Relaxed structures: BaTiNb2O8

A uniaxial stress strained BaTiNb2O8 along [11-20]. Positive strain is tensile. Indices refer to the conventional cell of the ordered crystal (P-3m1). The atoms and the rest of the lattice relaxed, so that the only stress is the imposed one.

BaTiNb2O8 (P-3m1), relaxed in r2SCAN (our DFT code):
{"group": "P-3m1", "cell": {"a": 5.775, "c": 7.053}, "sites": [["Ba", "1a", 0, 0, 0], ["Nb", "2d", "1/3", "2/3", 0.2576], ["O", "2d", "1/3", "2/3", 0.0056], ["O", "6i", 0.1542, 0.3084, 0.3321], ["Ti", "1b", 0, 0, 0.5]]}

BaTiNb2O8 (P-3m1), relaxed in rev-vdW-DF2 (CP2K):
{"group": "P-3m1", "cell": {"a": 5.813, "c": 7.132}, "sites": [["Ba", "1a", 0, 0, 0], ["Nb", "2d", "1/3", "2/3", 0.2596], ["O", "2d", "1/3", "2/3", 0.0074], ["O", "6i", 0.1539, 0.3077, 0.3329], ["Ti", "1b", 0, 0, 0.5]]}

BaTiNb2O8 (P-3m1), -3% uniaxial strain along [11-20], relaxed in r2SCAN (our DFT code):
{"group": "C2/m", "cell": {"a": 10.159, "b": 5.602, "c": 7.089, "beta": 90.31}, "sites": [["Ba", "2a", 0, 0, 0], ["Nb", "4i", 0.1725, 0.5, 0.2556], ["O", "4i", 0.1498, 0, 0.673], ["O", "4i", 0.1653, 0.5, 0.0044], ["O", "8j", 0.0804, 0.2321, 0.3344], ["Ti", "2c", 0, 0, 0.5]]}

BaTiNb2O8 (P-3m1), -3% uniaxial strain along [11-20], relaxed in PBEsol (our DFT code):
{"group": "C2/m", "cell": {"a": 10.137, "b": 5.589, "c": 7.011, "beta": 90.3}, "sites": [["Ba", "2a", 0, 0, 0], ["Nb", "4i", 0.1725, 0.5, 0.2529], ["O", "4i", 0.1497, 0, 0.6744], ["O", "4i", 0.1655, 0.5, 0.9991], ["O", "8j", 0.0801, 0.2318, 0.3324], ["Ti", "2c", 0, 0, 0.5]]}

BaTiNb2O8 (P-3m1), -3% uniaxial strain along [11-20], relaxed in rev-vdW-DF2 (CP2K):
{"group": "C2/m", "cell": {"a": 10.227, "b": 5.639, "c": 7.176, "beta": 90.41}, "sites": [["Ba", "2a", 0, 0, 0], ["Nb", "4i", 0.1725, 0.5, 0.2581], ["O", "4i", 0.1492, 0, 0.6727], ["O", "4i", 0.1649, 0.5, 0.0071], ["O", "8j", 0.0801, 0.2317, 0.3356], ["Ti", "2c", 0, 0, 0.5]]}

BaTiNb2O8 (P-3m1), -1.5% uniaxial strain along [11-20], relaxed in r2SCAN (our DFT code):
{"group": "C2/m", "cell": {"a": 10.083, "b": 5.688, "c": 7.071, "beta": 90.16}, "sites": [["Ba", "2a", 0, 0, 0], ["Nb", "4i", 0.1696, 0.5, 0.2566], ["O", "4i", 0.1519, 0, 0.6706], ["O", "4i", 0.1659, 0.5, 0.005], ["O", "8j", 0.0788, 0.2317, 0.3333], ["Ti", "2c", 0, 0, 0.5]]}

BaTiNb2O8 (P-3m1), -1.5% uniaxial strain along [11-20], relaxed in PBEsol (our DFT code):
{"group": "C2/m", "cell": {"a": 10.061, "b": 5.675, "c": 6.993, "beta": 90.16}, "sites": [["Ba", "2a", 0, 0, 0], ["Nb", "4i", 0.1696, 0.5, 0.254], ["O", "4i", 0.1518, 0, 0.6723], ["O", "4i", 0.1659, 0.5, 0.9997], ["O", "8j", 0.0786, 0.2314, 0.3314], ["Ti", "2c", 0, 0, 0.5]]}

BaTiNb2O8 (P-3m1), -1.5% uniaxial strain along [11-20], relaxed in rev-vdW-DF2 (CP2K):
{"group": "C2/m", "cell": {"a": 10.15, "b": 5.726, "c": 7.153, "beta": 90.32}, "sites": [["Ba", "2a", 0, 0, 0], ["Nb", "4i", 0.1698, 0.5, 0.2589], ["O", "4i", 0.1509, 0, 0.6715], ["O", "4i", 0.1649, 0.5, 0.0073], ["O", "8j", 0.079, 0.2312, 0.3349], ["Ti", "2c", 0, 0, 0.5]]}

BaTiNb2O8 (P-3m1), +1.5% uniaxial strain along [11-20], relaxed in r2SCAN (our DFT code):
{"group": "C2/m", "cell": {"a": 9.92, "b": 5.862, "c": 7.036, "beta": 90.17}, "sites": [["Ba", "2a", 0, 0, 0], ["Nb", "4i", 0.1636, 0.5, 0.7415], ["O", "4i", 0.1566, 0, 0.3351], ["O", "4i", 0.1675, 0.5, 0.9939], ["O", "8j", 0.0753, 0.2311, 0.6691], ["Ti", "2c", 0, 0, 0.5]]}

BaTiNb2O8 (P-3m1), +1.5% uniaxial strain along [11-20], relaxed in PBEsol (our DFT code):
{"group": "C2/m", "cell": {"a": 9.896, "b": 5.848, "c": 6.959, "beta": 90.17}, "sites": [["Ba", "2a", 0, 0, 0], ["Nb", "4i", 0.1636, 0.5, 0.744], ["O", "4i", 0.1563, 0, 0.3331], ["O", "4i", 0.1674, 0.5, 0.9991], ["O", "8j", 0.0753, 0.2307, 0.6708], ["Ti", "2c", 0, 0, 0.5]]}

BaTiNb2O8 (P-3m1), +1.5% uniaxial strain along [11-20], relaxed in rev-vdW-DF2 (CP2K):
{"group": "C2/m", "cell": {"a": 9.974, "b": 5.9, "c": 7.116, "beta": 90.5}, "sites": [["Ba", "2a", 0, 0, 0], ["Nb", "4i", 0.1634, 0.5, 0.7395], ["O", "4i", 0.1574, 0, 0.3393], ["O", "4i", 0.1704, 0.5, 0.992], ["O", "8j", 0.0737, 0.2306, 0.6703], ["Ti", "2c", 0, 0, 0.5]]}

BaTiNb2O8 (P-3m1), +3% uniaxial strain along [11-20], relaxed in r2SCAN (our DFT code):
{"group": "C2/m", "cell": {"a": 9.833, "b": 5.948, "c": 7.02, "beta": 90.34}, "sites": [["Ba", "2a", 0, 0, 0], ["Nb", "4i", 0.1604, 0.5, 0.7407], ["O", "4i", 0.1592, 0, 0.3385], ["O", "4i", 0.1685, 0.5, 0.9933], ["O", "8j", 0.0735, 0.2309, 0.6704], ["Ti", "2c", 0, 0, 0.5]]}

BaTiNb2O8 (P-3m1), +3% uniaxial strain along [11-20], relaxed in PBEsol (our DFT code):
{"group": "C2/m", "cell": {"a": 9.809, "b": 5.935, "c": 6.943, "beta": 90.34}, "sites": [["Ba", "2a", 0, 0, 0], ["Nb", "4i", 0.1604, 0.5, 0.7432], ["O", "4i", 0.1588, 0, 0.3362], ["O", "4i", 0.1683, 0.5, 0.9985], ["O", "8j", 0.0736, 0.2305, 0.672], ["Ti", "2c", 0, 0, 0.5]]}

BaTiNb2O8 (P-3m1), +3% uniaxial strain along [11-20], relaxed in rev-vdW-DF2 (CP2K):
{"group": "C2/m", "cell": {"a": 9.888, "b": 5.987, "c": 7.099, "beta": 90.57}, "sites": [["Ba", "2a", 0, 0, 0], ["Nb", "4i", 0.1603, 0.5, 0.7387], ["O", "4i", 0.1593, 0, 0.3407], ["O", "4i", 0.1703, 0.5, 0.9914], ["O", "8j", 0.0725, 0.2303, 0.6708], ["Ti", "2c", 0, 0, 0.5]]}

BaTiNb2O8 (P-3m1), +3% uniaxial strain along [11-20], other dimensions held, relaxed in r2SCAN (our DFT code):
{"group": "C2/m", "cell": {"a": 10.003, "b": 5.948, "c": 7.053, "beta": 90.0}, "sites": [["Ba", "2a", 0, 0, 0], ["Nb", "4i", 0.1627, 0.5, 0.7366], ["O", "4i", 0.1573, 0, 0.3367], ["O", "4i", 0.1666, 0.5, 0.9877], ["O", "8j", 0.0753, 0.2315, 0.6676], ["Ti", "2c", 0, 0, 0.5]]}

BaTiNb2O8 (P-3m1), +3% uniaxial strain along [11-20], other dimensions held, relaxed in PBEsol (our DFT code):
{"group": "C2/m", "cell": {"a": 9.98, "b": 5.935, "c": 6.976, "beta": 90.0}, "sites": [["Ba", "2a", 0, 0, 0], ["Nb", "4i", 0.1627, 0.5, 0.739], ["O", "4i", 0.157, 0, 0.3347], ["O", "4i", 0.1665, 0.5, 0.9928], ["O", "8j", 0.0753, 0.2311, 0.6693], ["Ti", "2c", 0, 0, 0.5]]}

BaTiNb2O8 (P-3m1), +3% uniaxial strain along [11-20], other dimensions held, relaxed in rev-vdW-DF2 (CP2K):
{"group": "C2/m", "cell": {"a": 10.068, "b": 5.987, "c": 7.132, "beta": 90.0}, "sites": [["Ba", "2a", 0, 0, 0], ["Nb", "4i", 0.1626, 0.5, 0.734], ["O", "4i", 0.1569, 0, 0.3378], ["O", "4i", 0.1668, 0.5, 0.9853], ["O", "8j", 0.0748, 0.231, 0.6669], ["Ti", "2c", 0, 0, 0.5]]}
